Relaxed structures from a DFT study of Mo(HN(CH3)2)(N(CH3)2)(NH2) adsorbed on Mo/N-terminated β-Mo2N(001)

They can include metastable forms and reference structures, such as a clean host or a free molecule. Learned potentials proposed many of the starting structures, and made any amorphous part.

A slab (C4H15Mo73N39), relaxed in rev-vdW-DF2 with the first 72 atoms held:
131
Lattice="12.0037 0 0 -3.0009 9.0027 0 0 0 30" pbc="T T F"
Mo 1.511 1.5 6
Mo 7.512 1.5 6
Mo -1.49 4.501 6
Mo 4.511 4.501 6
Mo 1.51 7.502 6
Mo 7.512 7.502 6
N 0.01 0 6.094
N 6.012 0 6.094
N 3.011 3.001 6.094
N 9.013 3.001 6.094
N 0.01 6.002 6.094
N 6.012 6.002 6.094
Mo 4.511 1.5 6.189
Mo 10.513 1.5 6.189
Mo 1.511 4.501 6.189
Mo 7.512 4.501 6.189
Mo -1.49 7.502 6.189
Mo 4.511 7.502 6.189
Mo 3.011 0 7.997
Mo 9.013 0 7.997
Mo 0.01 3.001 7.997
Mo 6.012 3.001 7.997
Mo 3.011 6.002 7.997
Mo 9.013 6.002 7.997
N 1.511 1.5 8.091
N 7.512 1.5 8.091
N -1.49 4.501 8.091
N 4.511 4.501 8.091
N 1.51 7.502 8.091
N 7.512 7.502 8.091
Mo 0.01 0 8.185
Mo 6.012 0 8.185
Mo 3.011 3.001 8.185
Mo 9.013 3.001 8.185
Mo 0.01 6.002 8.185
Mo 6.012 6.002 8.185
Mo 4.511 1.5 9.993
Mo 10.513 1.5 9.993
Mo 1.511 4.501 9.993
Mo 7.512 4.501 9.993
Mo -1.49 7.502 9.993
Mo 4.511 7.502 9.993
N 3.011 0 10.088
N 9.013 0 10.088
N 0.01 3.001 10.088
N 6.012 3.001 10.088
N 3.011 6.002 10.088
N 9.013 6.002 10.088
Mo 1.511 1.5 10.182
Mo 7.512 1.5 10.182
Mo -1.49 4.501 10.182
Mo 4.511 4.501 10.182
Mo 1.51 7.502 10.182
Mo 7.512 7.502 10.182
Mo 0.01 0 11.99
Mo 6.012 0 11.99
Mo 3.011 3.001 11.99
Mo 9.013 3.001 11.99
Mo 0.01 6.002 11.99
Mo 6.012 6.002 11.99
N 4.511 1.5 12.084
N 10.513 1.5 12.084
N 1.511 4.501 12.084
N 7.512 4.501 12.084
N -1.49 7.502 12.084
N 4.511 7.502 12.084
Mo 3.011 0 12.178
Mo 9.013 0 12.178
Mo 0.01 3.001 12.178
Mo 6.012 3.001 12.178
Mo 3.011 6.002 12.178
Mo 9.013 6.002 12.178
N 5.999 0.022 14.048
N 3.007 3 14.044
N 0.008 6 14.05
N -2.975 8.989 14.039
N 9.024 2.994 14.064
Mo -1.481 4.476 14.14
Mo 4.51 4.521 14.126
N 5.999 6.009 14.064
Mo 1.499 7.513 14.149
Mo 7.5 7.495 14.106
Mo 1.518 1.493 14.152
Mo 4.459 1.46 14.25
Mo 7.535 1.497 14.152
Mo 10.511 1.49 14.25
Mo 4.513 7.512 14.246
Mo 1.512 4.502 14.251
Mo 7.503 4.514 14.25
Mo -1.443 7.541 14.251
Mo 3.014 0 15.984
Mo 9.012 0.009 15.978
Mo 0.012 0.054 16.03
Mo 0.009 3.003 15.988
Mo 2.952 2.993 16.044
Mo 6.002 2.987 16.002
Mo 0.067 6.006 16.043
Mo 3 5.998 15.984
Mo 3.028 8.949 16.037
Mo 8.929 3.052 16.088
Mo 9.046 6.003 16.062
N 4.425 4.511 16.249
Mo 6.125 5.886 16.223
N 7.503 7.566 16.206
N 1.513 1.49 16.342
N 7.503 1.456 16.293
N -1.438 4.485 16.253
N 1.507 7.518 16.339
Mo 7.339 4.677 17.859
N 6.01 3.072 18.14
N 8.968 6.036 18.267
H 6.376 2.192 18.521
H 5.06 3.213 18.506
H 7.836 7.826 18.502
H 10.255 4.381 18.647
H -2.387 8.024 18.685
H -0.984 5.985 18.86
C 8.752 7.354 18.879
C 10.081 5.406 18.996
H 5.193 6.54 19.463
H 4.642 4.896 19.845
N 6.731 5.201 20.016
H 8.684 7.275 19.989
H 9.867 5.387 20.085
C 5.34 5.69 20.142
H 7.348 5.992 20.228
H 6.362 3.28 20.8
H 8.063 3.804 20.885
C 7.021 4.134 20.995
H 5.117 5.988 21.183
H 6.855 4.483 22.03

A slab (C4H15Mo73N39), relaxed in rev-vdW-DF2 with the first 72 atoms held:
131
Lattice="12.0037 0 0 -3.0009 9.0027 0 0 0 30" pbc="T T F"
Mo 1.511 1.5 6
Mo 7.512 1.5 6
Mo -1.49 4.501 6
Mo 4.511 4.501 6
Mo 1.51 7.502 6
Mo 7.512 7.502 6
N 0.01 0 6.094
N 6.012 0 6.094
N 3.011 3.001 6.094
N 9.013 3.001 6.094
N 0.01 6.002 6.094
N 6.012 6.002 6.094
Mo 4.511 1.5 6.189
Mo 10.513 1.5 6.189
Mo 1.511 4.501 6.189
Mo 7.512 4.501 6.189
Mo -1.49 7.502 6.189
Mo 4.511 7.502 6.189
Mo 3.011 0 7.997
Mo 9.013 0 7.997
Mo 0.01 3.001 7.997
Mo 6.012 3.001 7.997
Mo 3.011 6.002 7.997
Mo 9.013 6.002 7.997
N 1.511 1.5 8.091
N 7.512 1.5 8.091
N -1.49 4.501 8.091
N 4.511 4.501 8.091
N 1.51 7.502 8.091
N 7.512 7.502 8.091
Mo 0.01 0 8.185
Mo 6.012 0 8.185
Mo 3.011 3.001 8.185
Mo 9.013 3.001 8.185
Mo 0.01 6.002 8.185
Mo 6.012 6.002 8.185
Mo 4.511 1.5 9.993
Mo 10.513 1.5 9.993
Mo 1.511 4.501 9.993
Mo 7.512 4.501 9.993
Mo -1.49 7.502 9.993
Mo 4.511 7.502 9.993
N 3.011 0 10.088
N 9.013 0 10.088
N 0.01 3.001 10.088
N 6.012 3.001 10.088
N 3.011 6.002 10.088
N 9.013 6.002 10.088
Mo 1.511 1.5 10.182
Mo 7.512 1.5 10.182
Mo -1.49 4.501 10.182
Mo 4.511 4.501 10.182
Mo 1.51 7.502 10.182
Mo 7.512 7.502 10.182
Mo 0.01 0 11.99
Mo 6.012 0 11.99
Mo 3.011 3.001 11.99
Mo 9.013 3.001 11.99
Mo 0.01 6.002 11.99
Mo 6.012 6.002 11.99
N 4.511 1.5 12.084
N 10.513 1.5 12.084
N 1.511 4.501 12.084
N 7.512 4.501 12.084
N -1.49 7.502 12.084
N 4.511 7.502 12.084
Mo 3.011 0 12.178
Mo 9.013 0 12.178
Mo 0.01 3.001 12.178
Mo 6.012 3.001 12.178
Mo 3.011 6.002 12.178
Mo 9.013 6.002 12.178
N 0.013 0.003 14.03
N 3.027 2.985 14.044
N 0.013 5.998 14.019
Mo 1.475 1.52 14.056
N 9.003 3.014 14.064
N 6.016 6.004 14.065
Mo 1.532 7.461 14.064
N 3.008 8.999 14.053
Mo 7.495 1.511 14.17
Mo 4.589 1.563 14.229
Mo -1.486 4.546 14.175
Mo 1.513 4.482 14.25
Mo 4.532 4.479 14.16
Mo 7.547 7.518 14.172
Mo 10.511 1.518 14.254
Mo 7.486 4.482 14.259
Mo -1.531 7.464 14.254
Mo 4.496 7.483 14.261
Mo 0.013 2.995 15.955
Mo 3.036 3.048 16.043
Mo 6.001 2.98 15.998
Mo 3.021 5.989 15.969
Mo 5.987 8.998 15.972
Mo 6.06 0.017 16.056
Mo 9.02 2.969 16.055
Mo -0.063 5.992 16.118
Mo 5.981 5.997 16.059
Mo 9.075 6.068 16.054
Mo 8.992 8.939 16.143
N 1.511 1.549 16.16
N 1.579 7.476 16.184
N 10.49 4.453 16.329
N 7.449 7.489 16.303
Mo -0.091 8.895 16.286
N 7.519 1.515 16.364
N 4.538 4.491 16.358
Mo -1.186 7.802 17.953
N 0.1 0.082 18.334
N 0.098 6.139 18.264
H 1.071 1.973 18.446
H 1.076 6.237 18.565
H 11.3 2.014 18.739
H -0.303 5.324 18.743
H 7.978 7.335 18.776
C 0.228 1.429 18.898
H 7.066 8.862 18.938
C 8.055 8.385 19.093
H 4.253 0.632 19.19
H 1.644 8.005 19.784
H 0.38 1.391 20.002
N -0.389 8.559 19.973
C 1.049 8.905 19.986
H 2.089 0.431 20.09
H 8.27 8.421 20.181
H 4.351 0.314 20.968
H -0.195 6.721 20.98
H -1.815 7.456 21.084
C -0.738 7.667 21.096
H -0.466 8.116 22.069

A slab (C4H15Mo73N39), relaxed in rev-vdW-DF2 with the first 72 atoms held:
131
Lattice="12.0037 0 0 -3.0009 9.0027 0 0 0 30" pbc="T T F"
Mo 1.511 1.5 6
Mo 7.512 1.5 6
Mo -1.49 4.501 6
Mo 4.511 4.501 6
Mo 1.51 7.502 6
Mo 7.512 7.502 6
N 0.01 0 6.094
N 6.012 0 6.094
N 3.011 3.001 6.094
N 9.013 3.001 6.094
N 0.01 6.002 6.094
N 6.012 6.002 6.094
Mo 4.511 1.5 6.189
Mo 10.513 1.5 6.189
Mo 1.511 4.501 6.189
Mo 7.512 4.501 6.189
Mo -1.49 7.502 6.189
Mo 4.511 7.502 6.189
Mo 3.011 0 7.997
Mo 9.013 0 7.997
Mo 0.01 3.001 7.997
Mo 6.012 3.001 7.997
Mo 3.011 6.002 7.997
Mo 9.013 6.002 7.997
N 1.511 1.5 8.091
N 7.512 1.5 8.091
N -1.49 4.501 8.091
N 4.511 4.501 8.091
N 1.51 7.502 8.091
N 7.512 7.502 8.091
Mo 0.01 0 8.185
Mo 6.012 0 8.185
Mo 3.011 3.001 8.185
Mo 9.013 3.001 8.185
Mo 0.01 6.002 8.185
Mo 6.012 6.002 8.185
Mo 4.511 1.5 9.993
Mo 10.513 1.5 9.993
Mo 1.511 4.501 9.993
Mo 7.512 4.501 9.993
Mo -1.49 7.502 9.993
Mo 4.511 7.502 9.993
N 3.011 0 10.088
N 9.013 0 10.088
N 0.01 3.001 10.088
N 6.012 3.001 10.088
N 3.011 6.002 10.088
N 9.013 6.002 10.088
Mo 1.511 1.5 10.182
Mo 7.512 1.5 10.182
Mo -1.49 4.501 10.182
Mo 4.511 4.501 10.182
Mo 1.51 7.502 10.182
Mo 7.512 7.502 10.182
Mo 0.01 0 11.99
Mo 6.012 0 11.99
Mo 3.011 3.001 11.99
Mo 9.013 3.001 11.99
Mo 0.01 6.002 11.99
Mo 6.012 6.002 11.99
N 4.511 1.5 12.084
N 10.513 1.5 12.084
N 1.511 4.501 12.084
N 7.512 4.501 12.084
N -1.49 7.502 12.084
N 4.511 7.502 12.084
Mo 3.011 0 12.178
Mo 9.013 0 12.178
Mo 0.01 3.001 12.178
Mo 6.012 3.001 12.178
Mo 3.011 6.002 12.178
Mo 9.013 6.002 12.178
N 6.009 0.004 14.019
N 2.995 3.017 14.044
N 6.008 5.999 14.03
N 9.023 2.988 14.064
Mo 4.546 4.482 14.057
N 0.013 6.006 14.053
Mo 1.488 7.543 14.064
N -2.995 9 14.064
Mo 1.49 1.523 14.16
Mo 4.509 1.52 14.25
Mo 7.508 1.456 14.175
Mo 1.433 4.439 14.229
Mo -1.474 4.491 14.17
Mo 7.477 7.487 14.173
Mo 10.539 1.52 14.259
Mo 7.515 4.483 14.254
Mo -1.475 7.521 14.261
Mo 4.552 7.541 14.253
Mo 3.001 0.012 15.969
Mo 0.021 3.022 15.999
Mo 2.986 2.954 16.043
Mo 6.008 3.007 15.955
Mo 9.037 6.006 15.973
Mo 0.041 0.004 16.059
Mo 6.086 0.01 16.118
Mo 9.006 3.033 16.055
Mo -0.038 5.985 16.056
Mo 6.032 6.065 16.143
Mo 5.949 8.937 16.054
N 4.511 4.453 16.161
N 1.442 7.529 16.183
N 7.536 1.549 16.329
Mo 3.111 6.11 16.285
N 7.575 7.516 16.303
N 1.484 1.511 16.358
N -1.497 4.487 16.365
Mo 4.206 7.204 17.952
N 5.92 5.92 18.334
N 2.923 8.868 18.263
H 4.946 4.032 18.449
H 1.944 8.771 18.563
H 6.325 0.68 18.741
H 6.721 3.987 18.74
H 7.046 7.67 18.775
C 5.791 4.574 18.899
H 7.957 6.143 18.938
C 6.968 6.621 19.093
H 1.765 5.374 19.193
H 1.373 7.009 19.775
H 5.64 4.614 20.003
C 1.966 6.109 19.985
N 3.405 6.452 19.973
H 3.926 5.577 20.095
H 6.754 6.586 20.181
H 1.662 5.704 20.968
H 3.218 8.297 20.968
C 3.754 7.348 21.093
H 4.833 7.551 21.085
H 3.474 6.907 22.067

A slab (C4H15Mo73N39), relaxed in rev-vdW-DF2 with the first 72 atoms held:
131
Lattice="12.0037 0 0 -3.0009 9.0027 0 0 0 30" pbc="T T F"
Mo 1.511 1.5 6
Mo 7.512 1.5 6
Mo -1.49 4.501 6
Mo 4.511 4.501 6
Mo 1.51 7.502 6
Mo 7.512 7.502 6
N 0.01 0 6.094
N 6.012 0 6.094
N 3.011 3.001 6.094
N 9.013 3.001 6.094
N 0.01 6.002 6.094
N 6.012 6.002 6.094
Mo 4.511 1.5 6.189
Mo 10.513 1.5 6.189
Mo 1.511 4.501 6.189
Mo 7.512 4.501 6.189
Mo -1.49 7.502 6.189
Mo 4.511 7.502 6.189
Mo 3.011 0 7.997
Mo 9.013 0 7.997
Mo 0.01 3.001 7.997
Mo 6.012 3.001 7.997
Mo 3.011 6.002 7.997
Mo 9.013 6.002 7.997
N 1.511 1.5 8.091
N 7.512 1.5 8.091
N -1.49 4.501 8.091
N 4.511 4.501 8.091
N 1.51 7.502 8.091
N 7.512 7.502 8.091
Mo 0.01 0 8.185
Mo 6.012 0 8.185
Mo 3.011 3.001 8.185
Mo 9.013 3.001 8.185
Mo 0.01 6.002 8.185
Mo 6.012 6.002 8.185
Mo 4.511 1.5 9.993
Mo 10.513 1.5 9.993
Mo 1.511 4.501 9.993
Mo 7.512 4.501 9.993
Mo -1.49 7.502 9.993
Mo 4.511 7.502 9.993
N 3.011 0 10.088
N 9.013 0 10.088
N 0.01 3.001 10.088
N 6.012 3.001 10.088
N 3.011 6.002 10.088
N 9.013 6.002 10.088
Mo 1.511 1.5 10.182
Mo 7.512 1.5 10.182
Mo -1.49 4.501 10.182
Mo 4.511 4.501 10.182
Mo 1.51 7.502 10.182
Mo 7.512 7.502 10.182
Mo 0.01 0 11.99
Mo 6.012 0 11.99
Mo 3.011 3.001 11.99
Mo 9.013 3.001 11.99
Mo 0.01 6.002 11.99
Mo 6.012 6.002 11.99
N 4.511 1.5 12.084
N 10.513 1.5 12.084
N 1.511 4.501 12.084
N 7.512 4.501 12.084
N -1.49 7.502 12.084
N 4.511 7.502 12.084
Mo 3.011 0 12.178
Mo 9.013 0 12.178
Mo 0.01 3.001 12.178
Mo 6.012 3.001 12.178
Mo 3.011 6.002 12.178
Mo 9.013 6.002 12.178
N 5.994 0.014 14.041
N 0.015 6.002 14.041
N -2.977 8.979 14.046
Mo 1.522 1.488 14.147
Mo 7.525 1.505 14.12
N 3.013 3.005 14.054
N 9.024 2.991 14.059
Mo -1.496 4.489 14.098
N 6.001 6.007 14.063
Mo 7.489 7.505 14.143
Mo 10.508 1.486 14.245
Mo 4.5 4.531 14.156
Mo 7.529 4.488 14.249
Mo 1.5 7.509 14.154
Mo 4.463 1.459 14.25
Mo 1.512 4.502 14.252
Mo -1.442 7.539 14.251
Mo 4.514 7.515 14.251
Mo 3.015 0.007 15.983
Mo 0 0.053 16.034
Mo 0.02 3.003 15.97
Mo 2.957 3 16.048
Mo 5.995 3.011 16.011
Mo 0.058 6.016 16.037
Mo 3.012 5.997 15.995
Mo 3.014 8.941 16.038
Mo 6.011 8.993 15.983
Mo 6.077 5.935 16.082
Mo 9.017 6.021 16.067
N 7.506 1.423 16.245
Mo 8.887 3.1 16.235
N -1.416 4.479 16.196
N 1.516 1.487 16.339
N 4.458 4.512 16.291
N 1.505 7.509 16.343
N 7.513 7.54 16.263
Mo 7.743 4.296 17.887
N 6.088 3.01 18.155
N 9.065 5.956 18.276
H 6.168 2.035 18.482
H 5.217 3.399 18.535
H -1.073 4.946 18.47
H -0.994 6.736 18.655
H 7.356 7.17 18.668
H 8.922 8.026 18.785
C -1.597 5.826 18.865
C 8.401 7.063 18.985
H 9.858 2.096 19.245
H 7.625 2.558 19.845
N 8.293 3.331 19.935
H -1.658 5.735 19.968
C 9.628 2.72 20.119
H 8.434 6.898 20.079
H 10.388 3.505 20.195
H 9.656 2.108 21.04
H 6.87 4.511 20.962
C 7.886 4.121 21.113
H 8.572 4.968 21.235
H 7.909 3.515 22.037

A slab (C4H15Mo73N39), relaxed in rev-vdW-DF2 with the first 72 atoms held:
131
Lattice="12.0037 0 0 -3.0009 9.0027 0 0 0 30" pbc="T T F"
Mo 1.511 1.5 6
Mo 7.512 1.5 6
Mo -1.49 4.501 6
Mo 4.511 4.501 6
Mo 1.51 7.502 6
Mo 7.512 7.502 6
N 0.01 0 6.094
N 6.012 0 6.094
N 3.011 3.001 6.094
N 9.013 3.001 6.094
N 0.01 6.002 6.094
N 6.012 6.002 6.094
Mo 4.511 1.5 6.189
Mo 10.513 1.5 6.189
Mo 1.511 4.501 6.189
Mo 7.512 4.501 6.189
Mo -1.49 7.502 6.189
Mo 4.511 7.502 6.189
Mo 3.011 0 7.997
Mo 9.013 0 7.997
Mo 0.01 3.001 7.997
Mo 6.012 3.001 7.997
Mo 3.011 6.002 7.997
Mo 9.013 6.002 7.997
N 1.511 1.5 8.091
N 7.512 1.5 8.091
N -1.49 4.501 8.091
N 4.511 4.501 8.091
N 1.51 7.502 8.091
N 7.512 7.502 8.091
Mo 0.01 0 8.185
Mo 6.012 0 8.185
Mo 3.011 3.001 8.185
Mo 9.013 3.001 8.185
Mo 0.01 6.002 8.185
Mo 6.012 6.002 8.185
Mo 4.511 1.5 9.993
Mo 10.513 1.5 9.993
Mo 1.511 4.501 9.993
Mo 7.512 4.501 9.993
Mo -1.49 7.502 9.993
Mo 4.511 7.502 9.993
N 3.011 0 10.088
N 9.013 0 10.088
N 0.01 3.001 10.088
N 6.012 3.001 10.088
N 3.011 6.002 10.088
N 9.013 6.002 10.088
Mo 1.511 1.5 10.182
Mo 7.512 1.5 10.182
Mo -1.49 4.501 10.182
Mo 4.511 4.501 10.182
Mo 1.51 7.502 10.182
Mo 7.512 7.502 10.182
Mo 0.01 0 11.99
Mo 6.012 0 11.99
Mo 3.011 3.001 11.99
Mo 9.013 3.001 11.99
Mo 0.01 6.002 11.99
Mo 6.012 6.002 11.99
N 4.511 1.5 12.084
N 10.513 1.5 12.084
N 1.511 4.501 12.084
N 7.512 4.501 12.084
N -1.49 7.502 12.084
N 4.511 7.502 12.084
Mo 3.011 0 12.178
Mo 9.013 0 12.178
Mo 0.01 3.001 12.178
Mo 6.012 3.001 12.178
Mo 3.011 6.002 12.178
Mo 9.013 6.002 12.178
N 0.005 0.003 14.027
N 6.014 0.003 14.042
Mo 1.531 1.487 14.008
N 2.999 3.001 14.069
N 9.01 3.003 14.071
Mo 4.508 4.511 14.07
N 0.004 6.005 14.053
N 6.025 6.014 14.052
Mo 1.562 7.448 14.085
Mo 7.495 1.517 14.174
Mo 10.483 4.534 14.169
Mo 7.53 7.523 14.177
Mo 4.514 1.537 14.272
Mo 10.505 1.479 14.264
Mo 1.545 4.504 14.269
Mo 7.514 4.507 14.262
Mo -1.545 7.479 14.258
Mo 4.49 7.479 14.257
Mo -0.034 3.061 15.93
Mo 8.989 0.019 15.977
Mo 6.02 3.015 15.961
Mo -0.014 5.98 16.041
Mo 2.999 6.005 15.979
Mo 6.005 6.021 16.047
Mo 8.989 6 15.992
Mo 3.013 8.986 16.032
N 1.313 1.589 16.086
Mo 9.041 2.987 16.063
Mo 8.954 8.903 16.123
Mo 0.057 8.975 16.089
Mo 3.072 2.933 16.228
N 4.504 4.518 16.195
N 7.5 1.504 16.336
N 1.519 7.469 16.288
N 10.451 4.556 16.369
N 7.442 7.476 16.36
Mo 2.187 1.145 17.93
N 0.255 0.19 18.27
H 5.364 1.678 18.27
N 3.55 2.763 18.349
H 5.575 3.482 18.346
H 11.534 0.81 18.647
C 4.961 2.61 18.699
H 9.215 8.314 18.799
H 3.475 4.808 18.949
H 1.907 3.955 18.967
H 0.852 7.568 19.049
C 2.979 3.841 19.176
H -0.805 7.295 19.633
H 5.122 2.591 19.799
N 2.929 0.258 19.913
C 0.146 7.797 19.859
H 3.85 0.698 20.017
H 3.125 3.636 20.258
H 0.534 7.416 20.822
H 1.107 0.206 20.972
C 2.111 0.637 21.084
H 2.016 1.73 21.13
H 2.553 0.268 22.026
